Relaxed structures: Tl on InAlP2(110)

The contact is strained to fit the semiconductor's face, in one or more orientations, and the learned potential PET-MAD chose the terminations. DFT then relaxed each cell, with the semiconductor's middle held.

A periodic cell with two interfaces (Al12In14P26Tl24), relaxed in r2SCAN:
76
Lattice="4.0118 5.692 0 -4.0118 5.692 0 -2.0549 -0.3941 42.3287" pbc="T T T"
In -2.006 2.846 0
In 2.006 2.846 0
P 0 4.398 0
P 0 10.09 0
Al -4.012 5.692 2.006
Al 0 5.692 2.006
P -2.006 6.986 2.006
P 2.006 6.986 2.006
In -2.006 2.846 4.012
P 0 4.398 4.012
In -2.006 8.538 4.012
P 0 10.09 4.012
Al -4.012 5.692 6.018
Al 0 5.692 6.018
P -2.006 6.986 6.018
P 2.006 6.986 6.018
P -0.001 4.397 8.009
P -0.001 10.1 8.033
In -2.01 2.839 8.054
In -2.004 8.532 8.053
Al -0.002 5.685 10.008
Al -4.015 5.689 10.053
P -2.005 6.988 10.089
P 2 6.989 10.09
P 0 4.433 11.995
In -2.027 2.91 12.073
In -1.978 8.609 12.064
P 0.003 10.18 12.085
Tl -0.088 5.972 14.285
Tl -4.079 5.603 14.675
Tl -2.268 8.428 15.048
Tl -1.883 2.739 15.063
Tl 1.649 5.482 17.143
Tl -1.804 5.469 17.168
Tl -0.079 8.49 17.3
Tl -0.063 2.487 17.608
Tl -4.117 5.693 19.783
Tl -2.248 2.883 19.965
Tl -0.036 5.592 20.03
Tl -1.913 8.532 19.996
Tl -0.095 2.737 22.299
Tl -2.253 5.496 22.515
Tl 2.118 5.451 22.564
Tl -0.036 8.219 22.56
Tl -1.95 2.321 24.937
Tl -2.174 8.061 24.896
Tl -0.108 5.234 25.191
Tl -4.046 5.08 25.27
Tl -0.072 8.032 27.267
Tl -0.029 2.419 27.356
Tl -2.08 5.421 27.905
Tl 1.945 5.435 27.884
In -0.041 2.514 30.318
P -2.051 4.057 30.313
In -0.047 8.199 30.254
P -2.05 9.756 30.306
P -0.047 6.595 32.245
Al -2.048 5.292 32.314
Al 1.955 5.291 32.311
P -4.058 6.582 32.268
In -0.047 2.448 34.289
P -2.053 4.004 34.315
In -0.048 8.137 34.279
P -2.054 9.697 34.314
Al -2.055 5.298 36.311
Al 1.957 5.298 36.311
P -4.061 6.592 36.311
P -0.049 6.592 36.311
In -0.049 2.452 38.317
P -2.055 4.004 38.317
In -0.049 8.144 38.317
P -2.055 9.696 38.317
Al -2.055 5.298 40.323
Al 1.957 5.298 40.323
P -4.061 6.592 40.323
P -0.049 6.592 40.323
